Relaxed surfaces of ZnMg4S5 (I-4)

Miller indices refer to the conventional cell with roughly a = 8.9 Å, c = 5.6 Å. A slab's termination, or an adsorbate's site, needn't be the most stable one. Unless it was free, the lattice is the bulk crystal's, which may come from another functional.

A (120) slab (24 Mg, 30 S and 6 Zn atoms), relaxed in r2SCAN:
60
Lattice="5.6107 0 0 0 19.8206 0 0 0 24.3403" pbc="T T F"
S 4.224 3.995 7.085
S 4.154 11.824 7.135
S 4.302 15.811 7.139
S 4.203 19.809 7.077
S 4.174 8.024 7.16
Mg 3.061 1.995 7.547
Mg 3.042 5.984 7.548
Mg 3.045 13.861 7.592
Mg 3.078 17.792 7.55
Zn 3.122 9.923 7.72
Mg 5.536 3.955 9.117
Mg 5.558 7.963 9.145
Mg 5.551 11.893 9.111
Zn 5.523 15.848 9.103
Mg 5.54 19.807 9.088
S 1.328 5.955 9.229
S 1.396 9.928 9.229
S 1.289 13.933 9.234
S 1.292 17.767 9.177
S 1.36 1.972 9.252
S 4.095 0.051 11.106
S 4.091 3.912 11.13
S 4.191 15.868 11.084
Zn 2.737 1.981 11.184
Mg 2.731 5.954 11.247
S 4.208 7.919 11.23
S 4.152 11.896 11.158
Mg 2.741 13.894 11.227
Mg 2.723 17.835 11.178
Mg 2.751 9.891 11.278
Mg 5.557 0.02 13.063
S 1.403 1.991 13.111
Mg 5.537 3.956 13.093
Mg 5.546 15.837 13.114
S 1.286 5.999 13.21
Zn 5.543 7.929 13.156
S 1.29 9.859 13.235
Mg 5.529 11.896 13.162
S 1.347 17.835 13.182
S 1.386 13.863 13.256
S 4.134 3.955 15.112
S 4.166 7.938 15.088
S 4.094 15.798 15.107
S 4.201 19.803 15.111
Mg 2.753 1.948 15.196
Mg 2.731 5.955 15.224
S 4.098 11.964 15.163
Zn 2.717 13.883 15.237
Mg 2.745 17.838 15.229
Mg 2.735 9.923 15.252
Zn 0.317 19.808 16.62
Mg 0.24 15.87 16.748
Mg 0.237 3.926 16.792
Mg 0.256 7.916 16.793
Mg 0.272 11.939 16.79
S 1.368 1.886 17.18
S 1.497 13.92 17.201
S 1.349 17.907 17.206
S 1.419 5.915 17.256
S 1.397 9.922 17.264

A (312) slab (24 Mg, 30 S and 6 Zn atoms), relaxed in r2SCAN with the first 20 atoms held:
60
Lattice="6.867 0 0 2.2827 16.1879 0 0 0 24.3632" pbc="T T F"
S 2.26 4.004 11.126
Mg 0.018 -0.001 11.202
S 4.58 0.807 11.184
Mg 4.59 3.249 11.169
Mg 2.283 6.45 11.189
Mg 6.843 9.716 11.177
S 4.56 10.595 11.187
Zn 4.575 12.948 11.184
S 2.358 13.737 11.169
S 6.839 7.267 11.255
S 5.688 13.718 13.109
S 1.118 0.793 13.237
Mg 1.122 3.242 13.159
S 5.706 4.121 13.17
Zn 5.721 6.474 13.167
S 3.504 7.263 13.152
Mg 3.447 9.714 13.185
S 8.008 10.521 13.167
Mg 8.019 12.963 13.152
Mg 5.711 16.164 13.172
S 4.499 0.737 7.095
S 4.617 10.449 7.125
S 2.286 13.732 7.123
S 2.175 3.984 7.17
S 6.784 7.325 7.152
Mg 8.923 16.043 7.53
Mg 4.31 3.036 7.557
Mg 2.01 6.31 7.554
Mg 4.389 12.762 7.569
Zn 6.565 9.494 7.682
Mg 3.433 0.012 9.143
Zn 1.172 3.261 9.133
Mg 3.461 9.724 9.128
Mg 8.046 12.949 9.127
S 1.15 0.898 9.214
S 5.797 4.03 9.178
Mg 5.743 6.479 9.174
S 3.439 7.283 9.213
S 8.003 10.495 9.16
S 5.734 13.754 9.293
S 4.659 0.796 15.142
S 6.856 7.272 15.067
S 2.3 13.847 15.134
Zn 0.034 0.022 15.218
Mg 4.597 3.251 15.219
S 2.288 4.048 15.156
Mg 2.307 6.496 15.183
Mg 6.883 9.712 15.216
S 4.567 10.513 15.203
Mg 4.584 12.964 15.212
Zn 3.128 9.5 16.67
Mg 0.853 3.039 16.802
Mg 5.457 6.338 16.782
Mg 7.825 12.786 16.823
Mg 5.482 15.997 16.789
S 1.048 0.717 17.183
S 3.351 7.334 17.205
S 8.045 10.458 17.212
S 5.692 13.699 17.233
S 5.637 4.035 17.259

A (130) slab (32 Mg, 40 S and 8 Zn atoms), relaxed in r2SCAN with the first 30 atoms held:
80
Lattice="11.2214 0 0 2.8054 14.0153 0 0 0 25.5322" pbc="T T F"
S 1.455 2.542 10.752
S 7.066 2.542 10.752
Mg 5.604 4.486 11.062
Mg 11.214 4.486 11.062
S 1.35 6.5 11.385
S 6.961 6.5 11.385
Zn 5.611 8.409 11.646
Zn 11.221 8.409 11.646
S 6.961 10.319 11.906
S 12.572 10.319 11.906
Mg 5.604 12.333 12.229
Mg 11.214 12.333 12.229
S 4.26 0.261 12.539
S 9.871 0.261 12.539
Mg 2.813 2.22 12.766
Mg 8.423 2.22 12.766
S 4.208 4.205 13.047
S 9.819 4.205 13.047
Mg 2.813 6.19 13.328
Mg 8.423 6.19 13.328
S 4.26 8.149 13.555
S 9.871 8.149 13.555
Mg 2.798 10.092 13.865
Mg 8.409 10.092 13.865
S 4.156 12.106 14.188
S 9.767 12.106 14.188
Zn 0 0 14.449
Zn 5.611 0 14.449
S 1.35 1.909 14.709
S 6.961 1.909 14.709
S 7.81 7.037 7.214
Mg 10.117 6.217 7.274
S 12.358 6.978 7.297
S 7.136 10.909 7.889
S 12.796 10.982 7.913
Mg 6.241 8.714 7.973
Mg 11.541 9.026 8.114
S 4.223 0.879 8.493
S 9.897 0.902 8.47
Mg 5.915 12.805 8.585
Mg 11.561 12.847 8.628
S 4.223 4.702 9.069
S 9.775 4.653 9.114
Mg 2.693 6.564 9.246
Zn 8.752 2.627 9.252
Zn 3.222 2.733 9.266
Mg 8.373 6.645 9.511
S 4.342 8.519 9.589
S 9.844 8.646 9.8
Mg 2.894 10.522 9.906
Mg 8.411 10.629 9.919
S 4.198 12.574 10.25
S 9.81 12.619 10.25
Mg 5.589 0.586 10.466
Mg 11.256 0.575 10.477
Mg 5.602 3.93 15.078
Mg 11.212 3.917 15.092
S 1.45 5.875 15.327
S 7.079 5.891 15.324
Mg 11.239 7.846 15.606
Mg 5.729 7.912 15.627
S 12.627 9.849 15.818
S 7.122 9.927 16.006
Mg 11.179 11.898 16.04
Mg 3.144 1.705 16.324
Mg 5.548 11.909 16.294
Mg 8.631 1.841 16.41
S 7.156 13.719 16.397
S 12.691 13.817 16.386
Zn 3.224 5.63 16.756
Zn 8.823 5.76 16.811
S 4.242 3.664 17.06
S 9.824 3.754 17.086
Mg 3.148 9.396 17.436
S 4.34 7.398 17.554
S 9.903 7.555 17.602
Mg 9.053 9.786 17.579
S 4.005 11.437 18.248
Mg 12.984 12.185 18.19
S 10.618 11.495 18.331
